Relaxed surfaces of GeNi7 (Cmmm)

Miller indices refer to the conventional cell with roughly a = 5.0 Å, b = 9.9 Å, c = 3.5 Å. A slab's termination, or an adsorbate's site, needn't be the most stable one. Unless it was free, the lattice is the bulk crystal's, which may come from another functional.

A (041) slab (4 Ge and 28 Ni atoms, net moment 16.7 μB), relaxed in r2SCAN:
32
Lattice="4.9483 0 0 2.4741 8.6138 0 0 0 20.0909" pbc="T T F"
Ge 2.474 5.732 6.893
Ni 4.948 1.423 7.021
Ni 1.231 3.569 7.044
Ni 3.718 3.569 7.044
Ni 2.474 1.409 7.054
Ni 4.948 5.74 7.053
Ni 3.713 7.895 7.059
Ni 6.184 7.895 7.059
Ni 1.224 0.684 9.033
Ni 3.725 0.684 9.033
Ge 2.474 2.853 9.033
Ni 4.948 2.851 9.028
Ni 3.721 5.023 9.043
Ni 6.175 5.023 9.043
Ni 2.474 7.136 9.007
Ni 4.948 7.167 9.071
Ni 2.474 4.262 11.02
Ni 3.701 6.406 11.048
Ni 6.196 6.406 11.048
Ni 1.224 2.131 11.058
Ni 3.725 2.131 11.058
Ni 4.948 4.293 11.084
Ni 2.474 8.578 11.063
Ge 4.948 8.576 11.058
Ni 2.474 1.406 13.037
Ni 1.239 3.534 13.032
Ni 3.71 3.534 13.032
Ni 2.474 5.689 13.038
Ni 3.705 7.859 13.047
Ni 6.192 7.859 13.047
Ni 4.948 1.392 13.07
Ge 4.948 5.697 13.198

A (041) slab with H added as an adsorbate (4 Ge, 1 H and 28 Ni atoms, net moment 16 μB), relaxed in r2SCAN with the first 16 atoms held:
33
Lattice="4.9483 0 0 2.4741 8.6138 0 0 0 20.0909" pbc="T T F"
Ge 2.474 5.732 5.643
Ni 2.474 1.409 5.804
Ni 4.948 1.423 5.771
Ni 1.231 3.569 5.794
Ni 3.718 3.569 5.794
Ni 4.948 5.74 5.803
Ni 3.713 7.895 5.809
Ni 6.184 7.895 5.809
Ni 1.224 0.684 7.783
Ni 3.725 0.684 7.783
Ge 2.474 2.853 7.783
Ni 4.948 2.851 7.778
Ni 3.721 5.023 7.793
Ni 6.175 5.023 7.793
Ni 2.474 7.136 7.757
Ni 4.948 7.167 7.821
Ni 1.224 2.125 9.802
Ni 3.724 2.125 9.802
Ni 2.474 4.264 9.767
Ni 4.948 4.286 9.828
Ni 3.701 6.416 9.799
Ni 6.195 6.416 9.799
Ni 2.474 8.57 9.823
Ge 4.948 8.581 9.825
Ni 2.474 1.423 11.815
Ni 4.948 1.415 11.819
Ni 1.237 3.548 11.776
Ni 3.711 3.548 11.776
Ni 2.474 5.703 11.781
Ni 3.718 7.858 11.845
Ni 6.178 7.858 11.845
Ge 4.948 5.695 11.921
H 2.474 0.029 12.747

A (041) slab with H added as an adsorbate (4 Ge, 1 H and 28 Ni atoms, net moment 16.1 μB), relaxed in r2SCAN with the first 16 atoms held:
33
Lattice="4.9483 0 0 2.4741 8.6138 0 0 0 20.0909" pbc="T T F"
Ge 2.474 5.732 5.643
Ni 2.474 1.409 5.804
Ni 4.948 1.423 5.771
Ni 1.231 3.569 5.794
Ni 3.718 3.569 5.794
Ni 4.948 5.74 5.803
Ni 3.713 7.895 5.809
Ni 6.184 7.895 5.809
Ni 1.224 0.684 7.783
Ni 3.725 0.684 7.783
Ge 2.474 2.853 7.783
Ni 4.948 2.851 7.778
Ni 3.721 5.023 7.793
Ni 6.175 5.023 7.793
Ni 2.474 7.136 7.757
Ni 4.948 7.167 7.821
Ni 1.218 2.118 9.806
Ni 3.724 2.129 9.803
Ni 2.479 4.26 9.768
Ni 4.95 4.289 9.829
Ni 3.701 6.412 9.794
Ni 6.195 6.412 9.805
Ni 2.478 8.579 9.813
Ge 4.954 8.58 9.82
Ni 2.464 1.421 11.804
Ni 4.963 1.407 11.84
Ni 1.243 3.554 11.773
Ni 3.721 3.563 11.774
Ni 2.483 5.695 11.782
Ni 3.703 7.846 11.794
Ni 6.186 7.849 11.827
Ge 4.959 5.707 11.945
H 3.661 0.671 12.71

A (041) slab with H added as an adsorbate (4 Ge, 1 H and 28 Ni atoms, net moment 16.2 μB), relaxed in r2SCAN with the first 16 atoms held:
33
Lattice="4.9483 0 0 2.4741 8.6138 0 0 0 20.0909" pbc="T T F"
Ge 2.474 5.732 5.643
Ni 2.474 1.409 5.804
Ni 4.948 1.423 5.771
Ni 1.231 3.569 5.794
Ni 3.718 3.569 5.794
Ni 4.948 5.74 5.803
Ni 3.713 7.895 5.809
Ni 6.184 7.895 5.809
Ni 1.224 0.684 7.783
Ni 3.725 0.684 7.783
Ge 2.474 2.853 7.783
Ni 4.948 2.851 7.778
Ni 3.721 5.023 7.793
Ni 6.175 5.023 7.793
Ni 2.474 7.136 7.757
Ni 4.948 7.167 7.821
Ni 1.221 2.123 9.805
Ni 3.727 2.123 9.805
Ni 2.474 4.261 9.769
Ni 4.948 4.293 9.829
Ni 3.7 6.408 9.799
Ni 6.196 6.408 9.799
Ni 2.474 8.576 9.804
Ge 4.948 8.574 9.821
Ni 2.474 1.436 11.785
Ni 4.948 1.401 11.835
Ni 1.234 3.543 11.775
Ni 3.715 3.543 11.775
Ni 2.474 5.674 11.782
Ni 3.714 7.853 11.826
Ni 6.183 7.853 11.826
Ge 4.948 5.708 11.95
H 2.474 8.587 12.715
